Relaxed structures: P3221 SiO2(10-10) on P2/c InTaO4(010)

1 cell of SiO2(10-10) on 1 of InTaO4(010), with [1-210] along [100]; the film is strained by −0.4% and −4.5% in the plane and +1.6% along its normal. The learned potential PET-MAD placed the film on the substrate, for up to three pairs of terminations. DFT then relaxed up to 6 Å on each side of the interface, with the rest of the substrate held and the rest of the film rigid, and the same atoms of each slab alone.

The interface (8 In, 62 O, 15 Si and 8 Ta atoms), relaxed in r2SCAN+rVV10:
93
Lattice="4.8373 0 0 0.1197 5.1607 0 0 0 57.6" pbc="T T F"
O 3.59 0.309 6.527
O 1.304 2.278 6.528
In 4.924 3.875 7.065
Ta 2.445 1.293 7.646
O 3.54 2.853 8.165
O 1.474 4.894 8.165
O 3.467 0.305 9.314
O 1.427 2.276 9.312
Ta 2.508 3.87 9.76
In 0.03 1.29 10.566
O 3.744 3.086 10.94
O 1.271 4.654 10.94
O 3.685 0.511 12.294
O 1.212 2.07 12.294
In 0.09 3.87 12.635
Ta 2.449 1.29 13.495
O 3.526 2.906 13.907
O 1.491 4.835 13.907
O 3.466 0.326 15.087
O 1.431 2.255 15.087
Ta 2.508 3.87 15.5
In 0.03 1.29 16.359
O 3.745 3.091 16.7
O 1.272 4.65 16.7
O 3.685 0.511 18.076
O 1.212 2.07 18.076
In 0.09 3.87 18.417
Ta 2.449 1.29 19.276
O 3.526 2.906 19.689
O 1.491 4.835 19.689
O 3.466 0.326 20.869
O 1.431 2.255 20.869
Ta 2.508 3.87 21.281
In 0.03 1.29 22.141
O 3.745 3.091 22.482
O 1.272 4.65 22.482
O 3.655 0.482 23.832
O 1.175 2.042 23.882
In 0.119 3.884 24.188
Ta 2.444 1.259 25.055
O 3.477 2.912 25.338
O 1.46 4.834 25.546
O 3.561 0.304 26.578
O 1.558 2.169 26.758
Ta 2.693 3.815 27.021
In 0.144 1.151 27.93
O 4.04 3.097 27.93
O 1.658 4.57 28.581
O 3.79 0.909 29.568
O 0.791 2.624 30.093
Si 1.735 3.941 30.138
Si 4.14 2.105 30.574
O 3.179 3.397 30.553
O 1.285 5.007 31.24
O 4.255 1.569 32.103
Si 0.352 0.323 32.553
O 4.383 4.296 33.108
O 1.391 0.796 33.697
O 2.292 3.183 34.264
Si 3.799 3.707 34.485
Si 1.375 1.971 34.813
O 4.705 2.485 35.014
O 3.856 4.849 35.62
O 1.913 1.451 36.236
Si 2.833 0.259 36.819
O 1.962 4.278 37.385
O 3.799 0.798 37.991
O 4.716 3.178 38.553
Si 1.382 3.708 38.773
Si 3.793 1.971 39.102
O 2.286 2.485 39.303
O 1.438 4.849 39.908
O 4.332 1.451 40.525
Si 0.414 0.259 41.108
O 4.381 4.278 41.674
O 1.38 0.798 42.28
O 2.297 3.178 42.842
Si 3.801 3.708 43.062
Si 1.375 1.971 43.391
O 4.705 2.485 43.592
O 3.856 4.849 44.197
O 1.907 1.453 44.818
Si 2.833 0.265 45.391
O 1.975 4.268 45.96
O 3.79 0.819 46.567
O 4.727 3.194 47.205
Si 1.4 3.736 47.362
Si 3.791 1.971 47.696
O 2.3 2.526 47.927
O 1.444 4.944 48.44
O 4.285 1.398 49.126
Si 0.431 0.264 49.698
O 0.583 4.836 51.08

The strained slab of P3221 SiO2(10-10) alone (30 O and 15 Si atoms), relaxed in r2SCAN+rVV10:
45
Lattice="4.8373 0 0 0.1197 5.1607 0 0 0 34.56" pbc="T T F"
O 0.313 2.521 6.529
O 4.078 5.092 6.842
Si 4.073 1.419 7.139
O 2.765 2.216 7.666
Si 1.294 2.768 7.78
O 1.425 4.167 8.565
O 0.308 1.553 8.678
Si 0.595 0.109 9.49
O 4.262 4.491 10.08
O 1.458 0.704 10.733
O 2.305 3.155 11.195
Si 3.795 3.733 11.426
Si 1.374 1.969 11.766
O 4.704 2.483 11.967
O 3.856 4.847 12.573
O 1.913 1.449 13.189
Si 2.832 0.257 13.772
O 1.961 4.276 14.338
O 3.798 0.796 14.944
O 4.715 3.176 15.506
Si 1.381 3.706 15.726
Si 3.792 1.969 16.055
O 2.285 2.483 16.256
O 1.437 4.847 16.862
O 4.331 1.449 17.478
Si 0.413 0.257 18.061
O 4.38 4.276 18.627
O 1.379 0.796 19.233
O 2.296 3.176 19.795
Si 3.8 3.706 20.015
Si 1.374 1.969 20.344
O 4.704 2.483 20.545
O 3.856 4.847 21.15
O 1.907 1.451 21.771
Si 2.832 0.263 22.344
O 1.974 4.266 22.913
O 3.79 0.817 23.52
O 4.726 3.192 24.158
Si 1.399 3.734 24.315
Si 3.79 1.969 24.649
O 2.299 2.523 24.88
O 1.444 4.941 25.393
O 4.285 1.396 26.079
Si 0.43 0.262 26.651
O 0.582 4.833 28.033

The interface (8 In, 62 O, 15 Si and 8 Ta atoms), relaxed in r2SCAN+rVV10:
93
Lattice="4.8373 0 0 0.1197 5.1607 0 0 0 57.6" pbc="T T F"
O 3.59 0.309 7.011
O 1.304 2.278 7.011
In 4.924 3.875 7.548
Ta 2.445 1.293 8.13
O 3.54 2.853 8.649
O 1.474 4.894 8.649
O 3.467 0.305 9.797
O 1.427 2.276 9.796
Ta 2.508 3.87 10.243
In 0.03 1.29 11.049
O 3.744 3.086 11.424
O 1.271 4.654 11.423
O 3.685 0.511 12.778
O 1.212 2.07 12.778
In 0.09 3.87 13.119
Ta 2.449 1.29 13.978
O 3.526 2.906 14.391
O 1.491 4.835 14.391
O 3.466 0.326 15.571
O 1.431 2.255 15.571
Ta 2.508 3.87 15.983
In 0.03 1.29 16.843
O 3.745 3.091 17.184
O 1.272 4.65 17.184
O 3.685 0.511 18.559
O 1.212 2.07 18.559
In 0.09 3.87 18.9
Ta 2.449 1.29 19.76
O 3.526 2.906 20.172
O 1.491 4.835 20.172
O 3.466 0.326 21.352
O 1.431 2.255 21.352
Ta 2.508 3.87 21.765
In 0.03 1.29 22.624
O 3.745 3.091 22.965
O 1.272 4.65 22.965
O 3.671 0.495 24.331
O 1.201 2.06 24.348
In 0.109 3.878 24.674
Ta 2.441 1.27 25.535
O 3.524 2.895 25.894
O 1.481 4.84 25.986
O 3.526 0.323 27.111
O 1.488 2.22 27.188
Ta 2.637 3.833 27.532
In 0.036 1.316 28.392
O 3.866 3.09 28.608
O 1.565 4.577 28.948
O 4.642 0.713 30.302
Si 1.01 4.72 30.523
O 0.405 3.313 31.004
O 2.218 5.12 31.522
O 3.062 2.316 32.195
Si 4.594 2.767 32.381
Si 2.152 1.08 32.698
O 0.643 1.562 32.974
O 4.679 3.954 33.475
O 2.722 0.527 34.095
Si 3.772 4.51 34.679
O 2.788 3.362 35.249
O 4.735 5.051 35.853
O 0.695 2.27 36.415
Si 2.199 2.8 36.635
Si 4.61 1.063 36.964
O 3.103 1.577 37.165
O 2.254 3.941 37.771
O 0.311 0.543 38.387
Si 1.35 4.512 38.97
O 0.36 3.37 39.536
O 2.316 5.051 40.142
O 3.114 2.27 40.704
Si 4.617 2.8 40.924
Si 2.191 1.063 41.253
O 0.684 1.577 41.454
O 4.673 3.941 42.059
O 2.73 0.543 42.676
Si 3.769 4.512 43.259
O 2.778 3.37 43.825
O 4.735 5.051 44.431
O 0.695 2.27 44.993
Si 2.199 2.8 45.213
Si 4.603 1.055 45.54
O 3.1 1.583 45.757
O 2.294 3.984 46.314
O 0.249 0.46 46.954
Si 1.41 4.545 47.539
O 0.769 3.287 48.286
O 2.231 0.163 48.613
O 4.051 1.781 49.565
Si 2.615 1.224 49.697
Si 0.249 3.036 49.845
O 1.552 2.107 50.459
O 4.524 4.277 50.57

The strained slab of P3221 SiO2(10-10) alone (30 O and 15 Si atoms), relaxed in r2SCAN+rVV10:
45
Lattice="4.8373 0 0 0.1197 5.1607 0 0 0 35.84" pbc="T T F"
O 1.509 5.124 7.152
Si 1.422 4.508 8.52
O 0.345 3.455 9.085
O 2.358 4.922 9.786
O 3.15 2.225 10.2
Si 4.634 2.803 10.453
Si 2.231 1.033 10.785
O 0.716 1.557 10.907
O 4.66 3.889 11.645
O 2.763 0.577 12.236
Si 3.759 4.512 12.824
O 2.746 3.392 13.392
O 4.718 5.058 13.999
O 0.678 2.278 14.561
Si 2.182 2.808 14.78
Si 4.593 1.071 15.11
O 3.086 1.585 15.311
O 2.237 3.949 15.916
O 0.294 0.551 16.533
Si 1.333 4.52 17.115
O 0.343 3.378 17.682
O 2.299 5.058 18.287
O 3.097 2.278 18.849
Si 4.6 2.808 19.069
Si 2.174 1.071 19.398
O 0.667 1.585 19.599
O 4.656 3.949 20.205
O 2.713 0.551 20.821
Si 3.752 4.52 21.404
O 2.761 3.378 21.97
O 4.718 5.058 22.576
O 0.678 2.278 23.138
Si 2.182 2.808 23.358
Si 4.586 1.063 23.686
O 3.083 1.59 23.903
O 2.277 3.992 24.459
O 0.232 0.468 25.099
Si 1.393 4.553 25.684
O 0.751 3.295 26.432
O 2.214 0.171 26.759
O 4.034 1.788 27.711
Si 2.598 1.232 27.842
Si 0.232 3.043 27.991
O 1.534 2.114 28.604
O 4.507 4.285 28.715
